Relaxed structures from a DFT study of the aqueous cleavage of the Si-N bond of Si(OH)3-NH2 (a cluster model of silicon nitride) by acid hydrolysis with H3O⁺; 2 further explicit waters

They can include metastable forms and fragments. Learned potentials proposed many of the starting structures.

The reactants' complex (12 H, 1 N, 6 O and 1 Si atoms, charge +1, singlet), relaxed in B3LYP-D4 in a continuum of water:
20
pbc="F F F"
O 0.631 1.854 0.971
Si 0.9 1.383 -0.539
O 1.535 2.643 -1.331
O 1.756 0.045 -0.797
N -0.756 1.043 -1.252
O -1.575 -1.165 0.317
O 0.877 -2.374 -0.03
O -0.936 0.39 2.487
H 0.067 1.304 1.6
H 1.974 2.518 -2.186
H 1.462 -0.857 -0.492
H -0.719 0.798 -2.251
H -1.397 1.843 -1.17
H -2.371 -1.705 0.199
H -0.805 -1.768 0.195
H -1.209 0.234 -0.759
H 1.002 -3.056 -0.709
H 1.289 -2.735 0.773
H -0.466 -0.134 3.153
H -1.26 -0.263 1.82

The products' complex (12 H, 1 N, 6 O and 1 Si atoms, charge +1, singlet), relaxed in B3LYP-D4 in a continuum of water:
20
pbc="F F F"
O 1.792 -0.959 0.725
Si 1.34 0.503 1.273
O 2.422 0.996 2.395
O 1.368 1.696 0.166
N -1.856 -0.518 -0.395
O 0.239 -2.355 -1.039
O -0.73 1.829 -1.595
O -0.184 0.306 1.883
H 1.232 -1.467 0.089
H 2.663 0.385 3.108
H 0.626 1.766 -0.484
H -1.61 -0.332 0.59
H -1.631 0.337 -0.943
H -1.253 -1.297 -0.731
H 0.155 -3.298 -0.824
H 0.586 -2.333 -1.946
H -2.847 -0.761 -0.485
H -0.466 1.76 -2.527
H -0.618 1.08 2.275
H -1.229 2.66 -1.536

An intermediate (12 H, 1 N, 6 O and 1 Si atoms, charge +1, singlet), relaxed in B3LYP-D4 in a continuum of water:
20
pbc="F F F"
O 0.433 0.263 1.8
Si -0.72 0.355 0.624
O -1.934 -0.769 0.528
O -0.749 1.642 -0.42
N -1.823 1.366 1.831
O 2.72 -0.896 0.586
O 0.35 -0.682 -0.547
O -0.09 -0.651 -3.105
H 1.298 -0.139 1.587
H -1.742 -1.562 0.008
H -0.225 1.578 -1.231
H -2.717 1.635 1.408
H -2.045 0.838 2.681
H 3.075 -1.778 0.781
H 1.312 -0.808 -0.322
H -1.368 2.233 2.134
H 0.214 -0.681 -1.55
H 0.516 -0.067 -3.589
H 0.015 -1.521 -3.524
H 3.482 -0.357 0.318

An intermediate (12 H, 1 N, 6 O and 1 Si atoms, charge +1, singlet), relaxed in B3LYP-D4 in a continuum of water:
20
pbc="F F F"
O -1.811 -0.427 -0.045
Si -0.672 0.774 0.166
O 0.792 0.665 -0.69
O -1.017 2.232 0.905
N -1.51 1.598 -1.436
O 2.32 -1.375 -0.503
O 0 -0.004 1.568
O 1.102 -2.405 1.375
H -1.784 -1.126 0.624
H 0.863 1.067 -1.569
H -0.813 2.268 1.851
H -1.505 0.982 -2.255
H -1.071 2.48 -1.72
H 1.734 -0.535 -0.626
H -2.493 1.816 -1.246
H 2.281 -1.889 -1.33
H 0.722 0.473 2.004
H 0.57 -1.57 1.538
H 0.464 -3.086 1.108
H 1.829 -1.937 0.281
